Relaxed point defects in GeAs2Te4 (R-3m)

Each is one defect in a periodic cell, named by the atoms that it adds and removes. Nearby atoms may have rearranged, and its site needn't be the most stable one. Unless it was free, the lattice is the bulk crystal's, which may come from another functional.

Cu in place of one Ge atom (As14CuGe6Te28, charge -1), relaxed in r2SCAN+rVV10:
49
Lattice="-10.235 3.5455 0 -2.047 10.6365 0 0 -4.7273 -13.2562" pbc="T T T"
Ge -4.062 2.363 -13.252
Ge -10.285 5.931 -13.253
Ge -6.183 -1.199 -13.236
Te -8.239 -0.018 -11.551
Te -2.069 3.634 -11.588
Te -4.008 7.047 -11.612
Te -4.099 -0.012 -11.51
Te -6.15 3.547 -11.518
Te -10.239 3.554 -11.518
Te -8.178 7.082 -11.511
As -6.205 1.153 -9.761
As -4.134 4.723 -9.7
As -6.143 8.284 -9.708
As -10.264 1.24 -9.595
As -2.072 1.238 -9.645
As -8.188 4.748 -9.63
As -10.25 8.301 -9.626
Te -8.134 2.36 -8.053
Te -4.067 2.398 -8.08
Te -10.199 5.938 -8.057
Te -6.102 5.928 -8.064
Te -2.019 5.922 -8.065
Te -8.16 9.449 -8.113
Te -2.009 -1.142 -8.032
Te -4.12 0 -5.153
Te -10.259 3.526 -5.198
Te -6.175 3.522 -5.204
Te -2.078 3.511 -5.21
Te -8.211 7.051 -5.184
Te -4.139 7.09 -5.215
Te -10.266 10.592 -5.234
As -2.037 8.206 -3.67
As -2.049 1.147 -3.64
As -6.161 1.161 -3.558
As -8.165 4.721 -3.567
As -4.109 4.696 -3.634
As -10.221 8.206 -3.622
As -6.092 8.293 -3.505
Te -4.094 2.369 -1.754
Te -6.123 5.902 -1.753
Te -8.175 9.462 -1.756
Te -8.261 2.401 -1.657
Te -10.204 5.823 -1.681
Te -2.033 5.898 -1.747
Te -4.038 9.463 -1.719
Ge -2.011 3.519 -0.01
Ge -8.228 7.083 -0.016
Ge -6.108 10.648 -0.027
Cu -2.067 10.627 -0.012

Cu in place of one Ge atom (As14CuGe6Te28, charge -3), relaxed in r2SCAN+rVV10:
49
Lattice="-10.235 3.5455 0 -2.047 10.6365 0 0 -4.7273 -13.2562" pbc="T T T"
Ge -10.26 5.926 -13.23
Te -8.285 -0.087 -11.614
Te -2.042 3.655 -11.607
Te -4.05 7.053 -11.556
Te -4.095 -0.006 -11.536
Te -10.232 3.537 -11.519
Te -6.16 3.518 -11.542
Te -8.178 7.07 -11.539
As -6.274 1.102 -9.766
As -10.306 1.147 -9.658
As -2.153 1.278 -9.735
As -6.065 8.26 -9.726
As -8.268 4.681 -9.626
As -4.161 4.725 -9.623
As -10.239 8.257 -9.649
Te -2.02 -1.21 -8.096
Te -8.152 2.336 -8.069
Te -4.078 2.368 -8.091
Te -10.2 5.901 -8.063
Te -6.083 5.914 -8.052
Te -2.004 5.882 -8.061
Te -8.147 9.453 -8.061
Te -4.087 -0.009 -5.23
Te -6.154 3.53 -5.217
Te -2.04 3.534 -5.206
Te -10.227 3.551 -5.225
Te -8.168 7.077 -5.192
Te -4.081 7.095 -5.225
Te -10.22 10.651 -5.18
As -8.128 4.716 -3.665
As -4.036 4.758 -3.653
As -2.067 1.161 -3.632
As -1.984 8.29 -3.635
As -6.249 1.172 -3.524
As -10.166 8.149 -3.53
As -6.037 8.328 -3.544
Te -6.073 5.923 -1.752
Te -2 5.9 -1.769
Te -8.143 9.442 -1.753
Te -8.204 2.393 -1.724
Te -4.058 2.371 -1.746
Te -10.197 5.785 -1.681
Te -3.975 9.514 -1.696
Ge -6.166 3.526 -0.023
Ge -2.017 3.515 -0.046
Ge -8.226 7.08 -0.002
Ge -4.069 7.089 -0.022
Ge -6.111 10.64 0
Cu -2.062 10.623 -0.016

F in place of one Te atom (As14FGe7Te27, charge +1), loosely relaxed in r2SCAN+rVV10:
49
Lattice="-10.235 3.5455 0 -2.047 10.6365 0 0 -4.7273 -13.2562" pbc="T T T"
Ge -4.137 2.382 -13.156
Ge -10.184 5.932 -13.17
Te -6.12 3.489 -11.578
Te -8.229 7.066 -11.566
Te -8.19 -0.018 -11.541
Te -4.115 -0.025 -11.523
Te -10.23 3.521 -11.509
Te -2.064 3.537 -11.516
Te -4.117 7.054 -11.484
As -2.099 1.219 -9.676
As -4.075 4.836 -9.663
As -10.267 1.21 -9.611
As -6.112 1.24 -9.632
As -8.284 4.764 -9.579
As -10.223 8.321 -9.65
As -6.112 8.289 -9.613
Te -2.03 -1.189 -8.051
Te -4.073 2.334 -8.057
Te -10.225 5.896 -8.066
Te -6.12 5.918 -8.055
Te -8.176 9.438 -8.07
Te -8.145 2.369 -8.01
Te -2.027 5.902 -8.033
Te -2.092 3.496 -5.278
Te -4.137 7.106 -5.303
Te -10.201 10.668 -5.318
Te -4.113 -0.034 -5.199
Te -10.236 3.463 -5.201
Te -6.134 3.596 -5.237
Te -8.289 7.1 -5.159
As -4.123 4.702 -3.819
As -1.968 8.321 -3.751
As -10.156 8.288 -3.696
As -6.072 1.168 -3.62
As -2.06 1.199 -3.582
As -6.05 8.319 -3.57
As -8.164 4.787 -3.478
Te -8.203 2.346 -1.775
Te -4.065 2.376 -1.811
Te -10.239 5.926 -1.797
Te -6.107 5.897 -1.777
Te -4.07 9.437 -1.778
Te -8.185 9.453 -1.798
F -2.051 5.403 -1.091
Ge -2.059 3.796 -0.113
Ge -6.089 10.665 -0.056
Ge -10.211 3.578 -0.016
Ge -6.189 3.561 -0.023
Ge -8.172 7.096 -0.011

F in place of one Te atom (As14FGe7Te27, charge -1), loosely relaxed in r2SCAN+rVV10:
49
Lattice="-10.235 3.5455 0 -2.047 10.6365 0 0 -4.7273 -13.2562" pbc="T T T"
Ge -8.186 2.33 -13.251
Ge -4.16 2.38 -13.188
Ge -10.126 6.005 -13.105
Te -6.103 3.524 -11.558
Te -8.195 0.041 -11.518
Te -4.106 0.009 -11.452
Te -10.22 3.556 -11.456
Te -2.018 3.556 -11.472
Te -8.183 7.109 -11.515
Te -4.118 7.082 -11.44
As -10.269 1.175 -9.656
As -2.133 1.245 -9.707
As -4.119 4.823 -9.658
As -10.264 8.243 -9.662
As -6.154 1.179 -9.607
As -6.051 8.334 -9.573
As -8.271 4.812 -9.543
Te -1.991 -1.148 -8.018
Te -8.173 2.402 -8.011
Te -4.079 2.367 -8.041
Te -6.069 5.925 -8.016
Te -2.029 5.898 -8.043
Te -10.192 5.998 -8.023
Te -8.152 9.473 -8.027
Te -10.212 10.737 -5.36
Te -2.14 3.56 -5.259
Te -4.071 -0.008 -5.178
Te -6.177 3.525 -5.235
Te -10.238 3.627 -5.21
Te -4.019 7.043 -5.175
Te -8.107 7.11 -5.213
As -4.185 4.64 -3.774
As -8.255 4.838 -3.738
As -10.663 8.682 -3.715
As -1.958 1.109 -3.592
As -6.161 8.239 -3.61
As -6 1.179 -3.502
As -1.823 7.35 -3.509
Te -10.259 5.987 -1.772
Te -8.193 9.458 -1.78
Te -4.028 9.464 -1.75
Te -8.207 2.333 -1.748
Te -4.079 2.39 -1.739
Te -6.1 5.938 -1.731
F -2.139 5.426 -0.94
Ge -6.218 3.497 -0.109
Ge -10.232 3.645 -0.105
Ge -6.077 10.565 -0.101
Ge -2.043 3.782 -0.016

F in place of one Te atom (As14FGe7Te27, atomic moments summing to 0.5 μB), loosely relaxed in r2SCAN+rVV10:
49
Lattice="-10.235 3.5455 0 -2.047 10.6365 0 0 -4.7273 -13.2562" pbc="T T T"
Ge -2.064 -1.227 -13.248
Ge -10.286 5.909 -13.239
Ge -2.086 5.86 -13.239
Te -8.171 -0.007 -11.513
Te -4.067 -0.016 -11.485
Te -6.114 3.533 -11.486
Te -2.004 3.524 -11.524
Te -10.202 3.557 -11.54
Te -8.154 7.089 -11.461
Te -4.058 7.085 -11.52
As -4.328 4.59 -9.73
As -6.271 1.104 -9.644
As -10.321 1.2 -9.561
As -2.19 1.169 -9.64
As -8.268 4.693 -9.645
As -10.178 8.171 -9.556
As -6.171 8.242 -9.624
F -2.148 6.762 -8.534
Te -10.179 5.914 -8.061
Te -6.069 5.873 -8.058
Te -2.016 -1.159 -7.995
Te -8.166 2.327 -8.021
Te -4.08 2.366 -8.04
Te -8.191 9.399 -8.035
Te -4.023 7.056 -5.275
Te -4.092 0.002 -5.235
Te -10.209 3.543 -5.226
Te -6.125 3.546 -5.227
Te -2.029 3.569 -5.219
Te -8.164 7.084 -5.237
Te -10.254 10.602 -5.234
As -2.084 1.2 -3.673
As -2.046 8.221 -3.657
As -6.161 1.119 -3.606
As -8.181 4.68 -3.641
As -4.118 4.738 -3.649
As -6.164 8.245 -3.63
As -10.234 8.254 -3.625
Te -8.118 2.389 -1.758
Te -4.056 2.364 -1.776
Te -6.075 5.926 -1.763
Te -1.98 5.918 -1.76
Te -8.112 9.449 -1.784
Te -4.059 9.457 -1.752
Te -10.199 5.903 -1.747
Ge -6.18 3.57 -0.027
Ge -8.279 7.029 -0.016
Ge -4.054 7.092 -0.026
Ge -6.139 10.682 -0.021

F in place of one Te atom (As14FGe7Te27, charge +1), relaxed in HSE06:
49
Lattice="-10.235 3.5455 0 -2.047 10.6365 0 0 -4.7273 -13.2562" pbc="T T T"
Ge -10.2 5.99 -13.181
Ge -4.159 2.401 -13.094
Te -8.207 -0.063 -11.544
Te -4.148 -0.06 -11.523
Te -10.257 3.487 -11.497
Te -6.165 3.456 -11.54
Te -2.114 3.492 -11.488
Te -8.26 7.046 -11.535
Te -4.148 7.02 -11.466
As -2.078 1.305 -9.665
As -4.071 4.954 -9.679
As -10.206 8.404 -9.677
As -10.267 1.298 -9.607
As -6.104 1.33 -9.61
As -8.281 4.855 -9.577
As -6.113 8.334 -9.631
Te -2.055 -1.214 -8.077
Te -8.178 2.361 -8.053
Te -10.278 5.871 -8.095
Te -6.171 5.93 -8.099
Te -2.057 5.909 -8.062
Te -8.218 9.394 -8.104
Te -4.091 2.296 -8.048
Te -2.083 3.454 -5.269
Te -4.138 7.055 -5.293
Te -10.209 10.625 -5.313
Te -4.089 -0.078 -5.17
Te -10.222 3.395 -5.183
Te -6.114 3.54 -5.223
Te -8.317 7.07 -5.127
As -4.097 4.701 -3.936
As -1.892 8.294 -3.738
As -10.122 8.377 -3.745
As -5.911 1.242 -3.622
As -1.953 1.192 -3.594
As -5.983 8.367 -3.535
As -8.17 4.882 -3.428
Te -8.217 2.304 -1.769
Te -4.053 2.295 -1.835
Te -10.245 5.853 -1.8
Te -6.155 5.867 -1.769
Te -8.194 9.413 -1.791
Te -4.104 9.4 -1.781
F -2.074 5.322 -1.066
Ge -10.136 3.587 -0.063
Ge -6.102 10.672 -0.106
Ge -6.179 3.612 -0.005
Ge -2.06 3.815 -0.012
Ge -8.149 7.15 -0.036

F in place of one Te atom (As14FGe7Te27, charge -1), relaxed in HSE06:
49
Lattice="-10.235 3.5455 0 -2.047 10.6365 0 0 -4.7273 -13.2562" pbc="T T T"
Ge -1.982 -0.936 -13.248
Ge -8.177 2.314 -13.188
Ge -4.212 2.372 -13.155
Ge -10.113 6.047 -13.058
Te -8.192 0.05 -11.513
Te -6.095 3.54 -11.546
Te -8.171 7.135 -11.504
Te -4.087 0.047 -11.426
Te -10.209 3.555 -11.449
Te -1.993 3.552 -11.44
Te -4.111 7.1 -11.407
As -2.227 1.284 -9.771
As -10.298 1.161 -9.704
As -4.123 4.917 -9.673
As -6.17 1.204 -9.564
As -10.273 8.196 -9.648
As -8.275 4.822 -9.512
As -6.035 8.349 -9.495
Te -4.102 2.378 -8.087
Te -2.032 5.913 -8.093
Te -1.986 -1.153 -8.049
Te -8.182 2.435 -8.043
Te -6.07 5.947 -8.042
Te -10.155 6.015 -8.011
Te -8.138 9.508 -8.045
Te -10.228 10.746 -5.375
Te -2.196 3.565 -5.285
Te -6.185 3.493 -5.219
Te -10.2 3.662 -5.171
Te -4.049 6.977 -5.187
Te -8.047 7.109 -5.203
Te -4.048 -0.024 -5.107
As -4.215 4.612 -3.814
As -8.241 4.861 -3.75
As -10.791 8.677 -3.839
As -1.897 7.282 -3.599
As -1.942 1.021 -3.534
As -6.197 8.224 -3.547
As -5.92 1.155 -3.44
Te -10.223 5.972 -1.773
Te -8.126 9.441 -1.807
Te -4.004 9.493 -1.762
Te -8.203 2.341 -1.733
Te -4.089 2.359 -1.747
Te -6.082 5.948 -1.699
F -2.091 5.361 -0.971
Ge -6.102 10.524 -0.151
Ge -6.271 3.465 -0.132
Ge -10.189 3.69 -0.137

Sb in place of one Te atom (As32Ge16SbTe63, charge -1), relaxed in r2SCAN+rVV10:
112
Lattice="8.188 -4.7273 -13.2562 0 9.4547 -13.2562 8.188 4.7273 13.2562" pbc="T T T"
Sb 8.176 4.739 -21.09
Te 8.199 2.359 -18.53
Te 6.157 5.9 -18.531
Te 10.244 5.903 -18.529
As 8.215 -0.02 -16.911
As 6.191 3.536 -16.867
As 10.246 3.537 -16.87
As 8.218 7.047 -16.869
As 4.128 7.065 -16.91
As 12.312 7.072 -16.911
Te 8.187 4.725 -15.063
Te 8.194 -2.362 -15.015
Te 6.148 1.181 -15.03
Te 10.238 1.181 -15.032
Te 4.098 4.729 -15.027
Te 12.284 4.726 -15.032
Te 2.055 8.271 -15.016
Te 6.142 8.27 -15.026
Te 10.238 8.267 -15.029
Te 14.332 8.268 -15.015
Ge 4.099 2.367 -13.262
Ge 12.277 2.369 -13.262
Ge 8.187 9.449 -13.263
Ge 6.146 -1.198 -13.23
Ge 10.224 -1.191 -13.229
Ge 8.185 2.32 -13.214
Ge 2.034 5.924 -13.231
Ge 6.107 5.927 -13.222
Ge 10.273 5.934 -13.212
Ge 14.334 5.922 -13.229
Ge 4.075 9.456 -13.232
Ge 12.297 9.457 -13.232
Te 8.18 0.024 -11.52
Te 6.131 3.546 -11.489
Te 10.232 3.547 -11.487
Te 4.102 7.086 -11.507
Te 8.181 7.098 -11.488
Te 12.257 7.083 -11.523
As 6.117 1.202 -9.611
As 10.19 1.199 -9.609
As 8.156 4.748 -9.606
As 4.065 4.761 -9.611
As 12.246 4.76 -9.61
As 6.102 8.287 -9.613
As 10.206 8.285 -9.613
As 1.955 8.336 -9.461
As 8.155 -2.427 -9.436
As 14.372 8.339 -9.428
Te 6.13 -1.181 -7.965
Te 10.216 -1.181 -7.961
Te 4.084 2.377 -7.993
Te 8.168 2.374 -7.995
Te 12.258 2.377 -7.995
Te 2.033 5.929 -7.969
Te 6.123 5.919 -7.996
Te 10.215 5.918 -7.997
Te 14.319 5.926 -7.96
Te 4.07 9.462 -7.969
Te 8.172 9.455 -7.996
Te 12.276 9.464 -7.964
Te 4.104 -0.001 -5.256
Te 8.205 -0.005 -5.256
Te 12.304 -0.002 -5.259
Te 2.062 3.533 -5.26
Te 6.152 3.537 -5.259
Te 10.252 3.536 -5.255
Te 14.34 3.527 -5.261
Te 4.103 7.085 -5.256
Te 8.201 7.087 -5.257
Te 12.292 7.079 -5.256
Te 6.161 10.632 -5.258
Te 10.24 10.628 -5.254
As 8.219 4.708 -3.656
As 2.076 1.158 -3.643
As 6.176 1.156 -3.642
As 10.26 1.154 -3.64
As 14.359 1.164 -3.644
As 4.118 4.713 -3.641
As 12.316 4.715 -3.641
As 10.272 8.249 -3.64
As 6.161 8.255 -3.639
As 8.222 11.802 -3.642
Te 4.1 2.364 -1.763
Te 8.194 2.364 -1.763
Te 12.287 2.361 -1.765
Te 6.147 5.907 -1.764
Te 10.238 5.904 -1.761
Te 8.191 9.451 -1.763
Ge 16.369 0.003 0.003
Ge 6.139 3.546 0.002
Ge 10.236 3.544 0.001
Ge 8.187 7.094 0.002
Te 2.038 1.184 1.774
Te 6.135 1.185 1.771
Te 10.231 1.184 1.771
Te 14.326 1.183 1.769
Te 4.087 4.732 1.771
Te 8.182 4.731 1.769
Te 12.277 4.73 1.77
Te 6.133 8.277 1.772
Te 10.229 8.277 1.771
Te 8.181 11.824 1.772
As 4.048 2.378 3.641
As 12.259 2.379 3.644
As 8.159 9.495 3.643
As 8.154 2.381 3.654
As 6.106 5.934 3.657
As 10.205 5.934 3.658
Te 6.121 3.552 5.266
Te 10.225 3.551 5.267
Te 8.174 7.108 5.269
Te 8.207 4.718 7.995

One Te vacancy (As18Ge9Te35), relaxed in r2SCAN+D4:
62
Lattice="6.1412 10.6369 0 -12.2824 0 0 -20.4707 -9.455 13.3263" pbc="T T T"
Ge -4.134 7.269 0.012
Ge -10.249 3.473 0.098
Ge -6.365 3.478 0.052
Ge -8.139 7.154 0.131
Ge 0.017 7.182 0.161
Te -10.176 1.164 1.685
Te -6.108 1.243 1.706
Te -2.02 1.183 1.689
Te -4.06 4.742 1.73
Te 0.058 4.749 1.721
Te -8.155 4.761 1.687
Te -6.066 8.333 1.662
Te -1.999 8.313 1.672
Te 2.137 8.289 1.704
As -4.294 2.518 3.425
As -8.27 2.206 3.544
As -10.467 5.752 3.566
As -2.262 5.892 3.578
As -6.174 -1.205 3.775
As -6.102 6.02 3.811
As -12.505 2.277 3.971
As -14.239 -1.001 4.18
Te -10.187 -3.481 5.107
Te -8.15 0.014 5.121
Te -6.149 3.617 5.106
Te -18.437 -3.536 5.168
Te -10.254 3.528 5.162
Te -14.385 3.683 5.196
Te -16.431 0.036 5.255
Te -14.2 -3.45 5.35
As -12.524 0.276 5.577
Te -13.987 1.104 7.636
Te -10.065 1.194 7.97
Te -16.323 -2.427 8.122
Te -12.163 -2.429 8.141
Te -18.386 1.245 8.138
Te -8.11 4.747 8.082
Te -12.207 4.788 8.059
Te -20.422 -2.382 8.176
Te -16.326 4.718 8.163
As -12.138 2.343 9.215
As -20.49 2.395 9.547
As -24.565 -4.78 9.658
As -14.337 -1.497 9.668
As -16.472 -4.725 9.769
As -22.49 -1.425 9.833
As -18.546 -1.28 9.813
As -16.613 2.484 9.756
As -20.505 -4.819 9.89
Te -28.615 -7.088 11.546
Te -24.489 -7.083 11.525
Te -22.428 -3.564 11.521
Te -18.355 -3.552 11.498
Te -26.529 -3.528 11.471
Te -20.384 -0.006 11.534
Te -20.383 -7.084 11.577
Te -24.5 0.003 11.582
Te -16.311 0 11.593
Ge -22.465 -6.111 13.31
Ge -18.367 1.025 13.302
Ge -22.649 1.137 13.301
Ge -14.42 1.094 13.316

One Te vacancy (As14Ge7Te27), relaxed in r2SCAN+rVV10:
48
Lattice="-10.2349 3.5455 0 -2.047 10.6365 0 0 -4.7273 -13.2563" pbc="T T T"
Ge -2.035 -1.218 -13.238
Ge -6.173 -1.147 -13.238
Ge -10.28 5.815 -13.183
Ge -12.23 9.418 -13.244
Te -8.219 0.05 -11.507
Te -4.103 0.05 -11.478
Te -10.262 3.563 -11.488
Te -6.183 3.596 -11.487
Te -2.079 3.57 -11.528
Te -8.206 7.172 -11.451
Te -4.1 7.155 -11.482
As -10.004 8.224 -9.782
As -4.322 4.659 -9.71
As -6.178 1.142 -9.634
As -2.038 1.197 -9.618
As -8.273 4.649 -9.625
As -6.055 8.277 -9.628
As -10.268 0.984 -9.343
Te -8.275 2.304 -8.057
Te -10.21 5.946 -8.087
Te -6.13 5.908 -8.063
Te -8.169 9.465 -8.05
Te -1.967 -1.203 -8.013
Te -4.113 2.423 -8.038
Te -10.318 10.614 -5.279
Te -4.122 0.022 -5.239
Te -10.269 3.573 -5.229
Te -6.172 3.577 -5.226
Te -2.06 3.611 -5.225
Te -8.215 7.107 -5.209
Te -4.123 7.124 -5.247
As -2.042 1.174 -3.665
As -4.058 4.714 -3.681
As -1.968 8.211 -3.688
As -6.073 1.153 -3.646
As -8.15 4.663 -3.577
As -6.138 8.197 -3.607
As -10.184 8.253 -3.611
Te -4.114 2.398 -1.785
Te -6.142 5.96 -1.759
Te -4.098 9.508 -1.755
Te -8.18 2.402 -1.73
Te -10.239 5.948 -1.741
Te -2.031 5.943 -1.747
Te -8.177 9.493 -1.737
Ge -8.219 7.054 -0.054
Ge -6.002 10.655 -0.108
Ge -4.035 7.081 -0.011

One Te vacancy (As14Ge7Te27, charge +1, atomic moments summing to 0.5 μB), relaxed in r2SCAN+rVV10:
48
Lattice="-10.2349 3.5455 0 -2.047 10.6365 0 0 -4.7273 -13.2563" pbc="T T T"
Ge -10.197 -1.162 -13.212
Ge -2.063 -1.248 -13.247
Te -8.208 0.006 -11.518
Te -4.143 -0.025 -11.462
Te -2.114 3.535 -11.498
Te -4.157 7.07 -11.517
Te -10.278 3.481 -11.42
Te -6.168 3.566 -11.443
Te -8.272 7.053 -11.399
As -10.224 1.43 -9.713
As -10.038 8.186 -9.74
As -6.152 1.17 -9.62
As -2.09 1.269 -9.627
As -8.172 4.745 -9.569
As -4.154 4.709 -9.564
As -6.082 8.307 -9.613
Te -2.031 -1.153 -8.03
Te -8.211 2.325 -8.004
Te -4.108 2.398 -8.036
Te -10.234 5.927 -8.04
Te -6.11 5.897 -8.01
Te -8.172 9.423 -8.045
Te -6.214 3.513 -5.256
Te -4.098 7.043 -5.262
Te -4.135 -0.01 -5.226
Te -10.286 3.54 -5.243
Te -2.086 3.547 -5.202
Te -8.237 7.092 -5.248
Te -10.322 10.551 -5.244
As -4.028 4.71 -3.667
As -8.151 4.762 -3.729
As -1.959 8.205 -3.674
As -6.068 8.291 -3.682
As -6.089 1.162 -3.64
As -1.984 1.224 -3.624
As -10.151 8.275 -3.559
Te -4.116 2.348 -1.755
Te -2.069 5.899 -1.757
Te -8.226 9.45 -1.761
Te -8.215 2.355 -1.733
Te -10.25 5.902 -1.702
Te -6.166 5.901 -1.737
Te -4.111 9.434 -1.725
Ge -6.142 3.632 -0.054
Ge -5.994 10.627 -0.065
Ge -10.285 10.725 -0.122
Ge -8.122 7.089 -0.011
Ge -4.07 7.079 -0.007

One As vacancy (As13Ge7Te28, charge -1), loosely relaxed in r2SCAN+rVV10:
48
Lattice="-10.2349 3.5455 0 -2.047 10.6364 0 0 -4.7273 -13.2564" pbc="T T T"
Ge -2.052 -1.152 -13.254
Ge -2.092 5.726 -13.183
Ge -10.226 5.946 -13.238
Ge -6.18 5.862 -13.229
Ge -8.222 2.418 -13.141
Te -4.151 -0.016 -11.587
Te -8.242 -0.034 -11.466
Te -10.209 3.505 -11.518
Te -6.148 3.495 -11.505
Te -2.094 3.456 -11.513
Te -8.221 7.06 -11.472
Te -4.139 7.062 -11.435
As -10.018 1.143 -9.839
As -8.222 4.844 -9.561
As -4.077 4.873 -9.628
As -6.119 1.189 -9.544
As -10.283 8.152 -9.546
As -6.166 8.49 -9.546
Te -2.314 -0.129 -8.485
Te -8.142 2.351 -8.022
Te -10.178 5.881 -7.998
Te -2.039 5.857 -8.048
Te -6.07 6.043 -8.015
Te -8.251 9.403 -8.024
Te -4.022 2.065 -7.898
Te -10.265 3.493 -5.256
Te -6.148 3.467 -5.261
Te -4.167 -0.1 -5.219
Te -2.063 3.492 -5.22
Te -8.214 7.066 -5.228
Te -4.116 7.097 -5.211
Te -10.299 10.593 -5.209
As -6.122 1.076 -3.666
As -8.167 4.711 -3.666
As -1.879 1.217 -3.62
As -4.121 4.749 -3.609
As -10.206 8.203 -3.58
As -6.101 8.257 -3.647
As -1.975 8.283 -3.566
Te -4.082 2.336 -1.757
Te -6.122 5.809 -1.785
Te -10.221 5.87 -1.81
Te -8.191 9.435 -1.754
Te -8.245 2.336 -1.734
Te -2.03 5.874 -1.742
Te -4.134 9.418 -1.744
Ge -5.964 3.563 -0.078
Ge -4.127 7.122 -0.013

One As vacancy (As13Ge7Te28, charge +1), relaxed in r2SCAN+rVV10:
48
Lattice="-10.2349 3.5455 0 -2.047 10.6364 0 0 -4.7273 -13.2564" pbc="T T T"
Ge -4.159 2.377 -13.214
Ge -8.238 2.466 -13.185
Te -8.169 -0.023 -11.465
Te -4.051 -0.031 -11.535
Te -10.156 3.491 -11.47
Te -6.102 3.535 -11.547
Te -2.009 3.551 -11.532
Te -8.154 7.07 -11.454
Te -4.056 7.049 -11.439
As -6.403 1.089 -9.708
As -4.187 5.029 -9.683
As -6.375 8.301 -9.675
As -10.324 1.283 -9.568
As -8.291 4.761 -9.61
As -10.414 8.261 -9.6
Te -2.294 1.233 -9.307
Te -8.118 2.35 -8.021
Te -2.041 5.887 -7.976
Te -6.086 5.973 -8.025
Te -8.203 9.458 -8.037
Te -2.006 -1.248 -7.896
Te -10.163 5.905 -7.926
Te -10.182 3.541 -5.267
Te -6.027 3.487 -5.288
Te -4.047 7.074 -5.275
Te -10.202 10.605 -5.278
Te -4.086 -0.017 -5.18
Te -2.023 3.487 -5.184
Te -8.153 7.087 -5.23
As -2.06 8.296 -3.788
As -6.157 1.202 -3.691
As -6.174 8.304 -3.652
As -2.066 1.204 -3.584
As -4.142 4.669 -3.643
As -8.225 4.79 -3.618
As -10.263 8.237 -3.623
Te -3.999 2.371 -1.785
Te -10.115 5.878 -1.818
Te -6.057 5.869 -1.763
Te -8.12 9.439 -1.778
Te -8.106 2.357 -1.724
Te -1.947 5.894 -1.733
Te -4.033 9.43 -1.729
Ge -2.098 3.69 -0.055
Ge -6.183 3.597 -0.027
Ge -6.174 10.581 -0.02
Ge -2.103 10.567 -0.049
Ge -10.291 10.699 -0.028

One As vacancy (As13Ge7Te28, charge +3), loosely relaxed in r2SCAN+rVV10:
48
Lattice="-10.2349 3.5455 0 -2.047 10.6364 0 0 -4.7273 -13.2564" pbc="T T T"
Ge -4.083 2.362 -13.225
Ge -6.164 5.883 -13.212
Te -4.177 -0.031 -11.532
Te -6.186 3.57 -11.476
Te -2.038 3.63 -11.538
Te -8.222 0.019 -11.391
Te -10.195 3.479 -11.423
Te -8.2 7.088 -11.425
Te -4.102 7.059 -11.4
As -6.36 1.095 -9.744
Te -1.941 1.135 -9.663
As -4.104 4.971 -9.742
As -8.106 4.751 -9.58
As -10.26 8.269 -9.566
As -6.259 8.309 -9.614
As -10.244 1.176 -9.492
Te -8.143 2.359 -8.001
Te -2.05 5.87 -7.983
Te -6.097 5.954 -8.023
Te -8.21 9.481 -8.023
Te -2.041 -1.284 -7.895
Te -10.112 5.935 -7.91
Te -10.274 3.556 -5.268
Te -4.131 0.015 -5.191
Te -6.138 3.522 -5.242
Te -2.134 3.473 -5.236
Te -8.226 7.104 -5.238
Te -4.127 7.102 -5.247
Te -10.287 10.634 -5.243
As -6.16 1.175 -3.673
As -4.034 4.64 -3.681
As -8.145 4.739 -3.696
As -6.13 8.302 -3.655
As -2.061 8.314 -3.746
As -2.037 1.165 -3.626
As -10.212 8.259 -3.64
Te -8.202 2.38 -1.734
Te -4.084 2.373 -1.732
Te -10.248 5.94 -1.737
Te -6.148 5.902 -1.714
Te -2.054 5.934 -1.702
Te -8.192 9.457 -1.745
Te -4.119 9.454 -1.702
Ge -0.069 -0.008 -0.108
Ge -2.085 3.645 -0.136
Ge -8.08 7.107 -0.142
Ge -10.23 10.732 -0.068
Ge -6.131 3.51 -0.042

One As vacancy (As13Ge7Te28, atomic moments summing to 0.6 μB), relaxed in r2SCAN+rVV10:
48
Lattice="-10.2349 3.5455 0 -2.047 10.6364 0 0 -4.7273 -13.2564" pbc="T T T"
Ge -2.029 -1.249 -13.202
Ge -8.18 2.313 -13.243
Ge -4.047 2.316 -13.247
Ge -6.104 5.848 -13.241
Ge -2.095 5.772 -13.185
Ge -10.233 5.882 -13.216
Te -4.176 -0.034 -11.512
Te -10.255 3.492 -11.48
Te -2.093 3.552 -11.519
Te -4.161 7.043 -11.473
Te -8.238 -0.017 -11.417
Te -6.198 3.512 -11.45
Te -8.223 7.075 -11.434
As -10.017 1.048 -9.747
As -6.094 1.163 -9.555
As -8.145 4.686 -9.618
As -4.093 4.717 -9.561
As -10.241 8.155 -9.573
As -6.228 8.246 -9.577
Te -2.031 0.771 -9.244
Te -8.176 2.327 -8.021
Te -2.045 5.87 -8.034
Te -6.135 5.955 -8.01
Te -8.185 9.396 -8.009
Te -4.141 2.321 -7.854
Te -10.19 5.883 -7.92
Te -4.13 -0.058 -5.235
Te -10.324 3.465 -5.245
Te -6.201 3.515 -5.212
Te -2.115 3.517 -5.223
Te -8.249 7.057 -5.207
Te -4.135 7.106 -5.199
Te -10.285 10.599 -5.185
As -1.935 1.13 -3.665
As -4.081 4.7 -3.652
As -6.123 1.061 -3.622
As -8.145 4.673 -3.616
As -10.16 8.175 -3.561
As -6.059 8.239 -3.63
As -1.96 8.22 -3.546
Te -8.227 2.323 -1.729
Te -4.112 2.345 -1.719
Te -10.255 5.9 -1.74
Te -6.174 5.867 -1.746
Te -2.063 5.897 -1.697
Te -8.219 9.448 -1.739
Te -4.122 9.43 -1.735
Ge -6.007 3.481 -0.076
